Relaxed structures: Fm-3m K2O(111) on R-3m RbTmO2(0001)

7 cells of K2O(111) on 12 of RbTmO2(0001), with [12-3] along [01-10]; the film is strained by −0.5% and −0.5% in the plane and +0.7% along its normal. The learned potential PET-MAD placed the film on the substrate, for up to three pairs of terminations. DFT then relaxed up to 6 Å on each side of the interface, with the rest of the substrate held and the rest of the film rigid, and the same atoms of each slab alone.

The interface (70 K, 107 O, 36 Rb and 36 Tm atoms), relaxed in r2SCAN+rVV10:
249
Lattice="-10.2098 5.8946 0 -10.2098 -5.8946 0 0 0 50.4" pbc="T T F"
Rb -8.635 -3.022 6.672
Rb -17.143 -0.075 6.672
Rb -10.336 -0.075 6.672
Rb -3.53 -0.075 6.672
Rb -12.038 2.872 6.672
Rb -5.231 2.873 6.672
O -6.87 -3.964 8.52
O -15.378 -1.017 8.52
O -8.572 -1.017 8.52
O -1.765 -1.017 8.52
O -10.273 1.931 8.52
O -3.467 1.931 8.52
O -10.17 -3.903 8.625
O -18.678 -0.956 8.625
O -11.871 -0.956 8.625
O -5.065 -0.956 8.625
O -13.573 1.992 8.625
O -6.766 1.992 8.625
Tm -11.907 -4.907 9.632
Tm -13.608 -1.96 9.632
Tm -6.802 -1.96 9.632
Tm -15.31 0.988 9.632
Tm -8.503 0.988 9.632
Tm -10.205 3.935 9.632
Tm -8.521 -4.917 9.78
Tm -10.223 -1.97 9.78
Tm -3.417 -1.97 9.78
Tm -11.925 0.977 9.78
Tm -5.118 0.977 9.78
Tm -6.82 3.925 9.78
O -11.949 -2.966 10.871
O -5.143 -2.966 10.871
O -15.293 -2.931 10.923
O -8.486 -2.931 10.923
O -16.994 0.017 10.923
O -13.651 -0.019 10.871
O -10.188 0.017 10.923
O -6.845 -0.019 10.871
O -3.381 0.017 10.923
O -0.038 -0.019 10.871
O -8.546 2.928 10.871
O -11.889 2.964 10.923
Rb -10.21 -3.93 12.975
Rb -6.807 -3.93 12.975
Rb -15.315 -0.982 12.975
Rb -11.912 -0.982 12.975
Rb -8.508 -0.982 12.975
Rb -5.105 -0.982 12.975
Rb -1.702 -0.982 12.975
Rb -13.613 1.965 12.975
Rb -10.21 1.965 12.975
Rb -6.807 1.965 12.975
Rb -3.403 1.965 12.975
Rb -8.508 4.912 12.975
O -8.508 -4.912 15.082
O -13.613 -1.965 15.082
O -10.21 -1.965 15.082
O -6.807 -1.965 15.082
O -3.403 -1.965 15.082
O -15.315 0.982 15.082
O -11.912 0.982 15.082
O -8.508 0.982 15.082
O -5.105 0.982 15.082
O -1.702 0.982 15.082
O -10.21 3.93 15.082
O -6.806 3.93 15.082
Tm -11.912 -2.947 16.205
Tm -8.508 -2.947 16.205
Tm -5.105 -2.947 16.205
Tm -17.016 0 16.205
Tm -13.613 0 16.205
Tm -10.21 0 16.205
Tm -6.807 0 16.205
Tm -3.403 0 16.205
Tm 0 0 16.205
Tm -11.912 2.947 16.205
Tm -8.508 2.947 16.205
Tm -5.105 2.947 16.205
O -10.21 -3.93 17.329
O -6.807 -3.93 17.329
O -15.315 -0.982 17.329
O -11.912 -0.982 17.329
O -8.508 -0.982 17.329
O -5.105 -0.982 17.329
O -1.702 -0.982 17.329
O -13.613 1.965 17.329
O -10.21 1.965 17.329
O -6.807 1.965 17.329
O -3.403 1.965 17.329
O -8.508 4.912 17.329
Rb -8.508 -4.912 19.436
Rb -13.613 -1.965 19.436
Rb -10.21 -1.965 19.436
Rb -6.807 -1.965 19.436
Rb -3.403 -1.965 19.436
Rb -15.315 0.982 19.436
Rb -11.912 0.982 19.436
Rb -8.508 0.982 19.436
Rb -5.105 0.982 19.436
Rb -1.702 0.982 19.436
Rb -10.21 3.93 19.436
Rb -6.807 3.93 19.436
O -13.619 0.003 21.524
O -11.896 2.95 21.543
O -11.898 -2.958 21.571
O -8.496 -2.948 21.591
O -5.124 -2.939 21.553
O -20.401 0.001 21.583
O -17.033 0.014 21.582
O -10.19 0.012 21.554
O -6.801 0.013 21.569
O -3.404 0.008 21.559
O -5.106 2.944 21.559
O -8.502 2.959 21.581
Tm -15.32 -0.984 22.639
Tm -13.619 1.97 22.613
Tm -13.587 -3.92 22.7
Tm -6.82 -3.921 22.707
Tm -18.722 -0.97 22.712
Tm -11.897 -1.002 22.659
Tm -8.497 -0.983 22.687
Tm -5.099 -0.97 22.664
Tm -1.691 -0.97 22.663
Tm -10.201 1.968 22.658
Tm -6.798 1.975 22.686
Tm -10.21 -3.919 22.751
O -13.634 -1.933 23.75
O -3.422 -1.97 23.772
O -10.188 -1.928 23.78
O -6.791 -1.947 23.846
O -1.692 0.944 23.786
O -15.287 1 23.797
O -11.92 0.979 23.755
O -8.497 0.996 23.836
O -5.096 0.989 23.829
O -10.218 3.929 23.843
O -6.794 3.923 23.827
O -18.715 0.981 23.866
K -13.592 -0.034 25.507
K -5.121 -2.882 25.692
Rb -12.031 2.897 25.725
Rb -10.252 -0.027 25.768
K -6.705 0.056 25.751
Rb -3.302 0.08 25.843
K -8.529 2.925 25.761
K -10.238 -5.797 25.897
Rb -15.142 -2.959 25.874
Rb -16.913 -0.056 25.893
Rb -8.612 -2.903 26.106
O -5.582 -1.383 27.793
O -6.959 2.375 27.767
O -14.359 0.077 27.902
O -18.516 0.688 27.891
K -12.649 -1.981 28.014
O -10.17 -1.237 28.112
O -2.659 1.425 28.06
O -11.159 3.315 28.084
K -7.864 -0.149 28.704
K -16.204 1.899 28.663
K -8.957 4.138 28.745
K -10.359 -3.812 28.779
K -2.931 -1.136 28.804
K -11.814 0.944 28.804
K -5.048 1.036 28.833
K -16.085 -1.452 28.911
K -5.581 -1.722 30.638
K -12.839 -4.242 30.711
K -9.987 -1.01 30.709
K -14.221 0.044 30.684
K -18.611 0.781 30.656
K -7.148 2.389 30.718
K -11.308 3.334 30.755
O -14.891 -2.561 31.459
O -3.17 -0.89 31.596
O -7.485 -0.061 31.563
O -11.858 0.792 31.636
O -16.228 1.636 31.556
O -8.906 4.156 31.621
O -10.423 -3.471 31.662
K -7.991 -2.583 32.52
K -12.366 -1.741 32.52
K -16.742 -0.899 32.52
K -0.698 -0.057 32.52
K -5.074 0.786 32.52
K -9.449 1.628 32.52
K -13.825 2.47 32.52
K -10.422 -3.425 34.36
K -14.797 -2.583 34.36
K -3.129 -0.899 34.36
K -7.504 -0.057 34.36
K -11.88 0.786 34.36
K -16.256 1.628 34.36
K -8.963 4.154 34.36
O -7.991 -2.583 35.28
O -12.366 -1.741 35.28
O -16.742 -0.899 35.28
O -0.698 -0.057 35.28
O -5.074 0.786 35.28
O -9.449 1.628 35.28
O -13.825 2.47 35.28
K -12.852 -4.267 36.2
K -5.56 -1.741 36.2
K -9.935 -0.899 36.2
K -14.311 -0.056 36.2
K -18.687 0.786 36.2
K -7.018 2.47 36.2
K -11.394 3.312 36.2
K -7.991 -2.583 38.04
K -12.366 -1.741 38.04
K -16.742 -0.899 38.04
K -0.698 -0.057 38.04
K -5.074 0.786 38.04
K -9.449 1.628 38.04
K -13.825 2.47 38.04
O -12.846 -4.27 38.941
O -5.554 -1.744 38.941
O -9.929 -0.902 38.941
O -14.305 -0.06 38.941
O -18.68 0.782 38.941
O -7.012 2.466 38.941
O -11.388 3.308 38.941
K -10.421 -3.427 39.863
K -14.796 -2.585 39.863
K -3.128 -0.901 39.863
K -7.503 -0.059 39.863
K -11.879 0.783 39.863
K -16.255 1.625 39.863
K -8.962 4.152 39.863
K -12.845 -4.268 41.692
K -5.552 -1.741 41.692
K -9.928 -0.899 41.692
K -14.303 -0.057 41.692
K -18.679 0.785 41.692
K -7.011 2.469 41.692
K -11.386 3.311 41.692
O -10.414 -3.428 42.606
O -14.79 -2.586 42.606
O -3.121 -0.902 42.606
O -7.497 -0.06 42.606
O -11.873 0.782 42.606
O -16.248 1.624 42.606
O -8.956 4.151 42.606
K -7.983 -2.586 43.658
K -12.359 -1.743 43.658
K -16.734 -0.901 43.658
K -0.69 -0.059 43.658
K -5.066 0.783 43.658
K -9.442 1.625 43.658
K -13.817 2.467 43.658

The strained slab of Fm-3m K2O(111) alone (70 K and 35 O atoms), relaxed in r2SCAN+rVV10:
105
Lattice="-10.2098 5.8946 0 -10.2098 -5.8946 0 0 0 30.24" pbc="T T F"
K -7.983 -2.558 6.786
K -12.359 -1.716 6.786
K -16.734 -0.874 6.786
K -0.69 -0.032 6.786
K -5.066 0.81 6.786
K -9.442 1.652 6.786
K -13.817 2.494 6.786
O -12.844 -4.241 7.784
O -5.552 -1.715 7.784
O -9.927 -0.873 7.784
O -14.303 -0.031 7.784
O -18.678 0.812 7.784
O -7.01 2.496 7.784
O -11.386 3.338 7.784
K -10.414 -3.4 8.697
K -14.789 -2.557 8.697
K -3.121 -0.873 8.697
K -7.497 -0.031 8.697
K -11.872 0.811 8.697
K -16.248 1.653 8.697
K -8.955 4.179 8.697
K -12.844 -4.239 10.527
K -5.552 -1.713 10.527
K -9.927 -0.871 10.527
K -14.303 -0.029 10.527
K -18.679 0.813 10.527
K -7.01 2.497 10.527
K -11.386 3.339 10.527
O -10.413 -3.396 11.442
O -14.788 -2.554 11.442
O -3.12 -0.87 11.442
O -7.496 -0.028 11.442
O -11.871 0.814 11.442
O -16.247 1.656 11.442
O -8.954 4.183 11.442
K -7.982 -2.554 12.362
K -12.357 -1.712 12.362
K -16.733 -0.87 12.362
K -0.689 -0.027 12.362
K -5.064 0.815 12.362
K -9.44 1.657 12.362
K -13.816 2.499 12.362
K -10.413 -3.396 14.202
K -14.788 -2.554 14.202
K -3.12 -0.87 14.202
K -7.495 -0.027 14.202
K -11.871 0.815 14.202
K -16.247 1.657 14.202
K -8.954 4.183 14.202
O -7.982 -2.554 15.122
O -12.357 -1.712 15.122
O -16.733 -0.87 15.122
O -0.689 -0.027 15.122
O -5.064 0.815 15.122
O -9.44 1.657 15.122
O -13.816 2.499 15.122
K -12.843 -4.238 16.042
K -5.551 -1.712 16.042
K -9.926 -0.87 16.042
K -14.302 -0.027 16.042
K -18.678 0.815 16.042
K -7.009 2.499 16.042
K -11.385 3.341 16.042
K -7.982 -2.554 17.882
K -12.357 -1.712 17.882
K -16.733 -0.87 17.882
K -0.689 -0.027 17.882
K -5.064 0.815 17.882
K -9.44 1.657 17.882
K -13.816 2.499 17.882
O -12.837 -4.241 18.783
O -5.545 -1.715 18.783
O -9.92 -0.873 18.783
O -14.296 -0.031 18.783
O -18.671 0.811 18.783
O -7.003 2.495 18.783
O -11.379 3.338 18.783
K -10.412 -3.398 19.705
K -14.787 -2.556 19.705
K -3.119 -0.872 19.705
K -7.494 -0.03 19.705
K -11.87 0.812 19.705
K -16.246 1.655 19.705
K -8.953 4.181 19.705
K -12.836 -4.239 21.534
K -5.543 -1.712 21.534
K -9.919 -0.87 21.534
K -14.294 -0.028 21.534
K -18.67 0.814 21.534
K -7.002 2.498 21.534
K -11.377 3.34 21.534
O -10.405 -3.399 22.448
O -14.781 -2.557 22.448
O -3.112 -0.873 22.448
O -7.488 -0.031 22.448
O -11.864 0.811 22.448
O -16.239 1.653 22.448
O -8.947 4.18 22.448
K -7.974 -2.556 23.5
K -12.35 -1.714 23.5
K -16.725 -0.872 23.5
K -0.681 -0.03 23.5
K -5.057 0.812 23.5
K -9.433 1.654 23.5
K -13.808 2.496 23.5
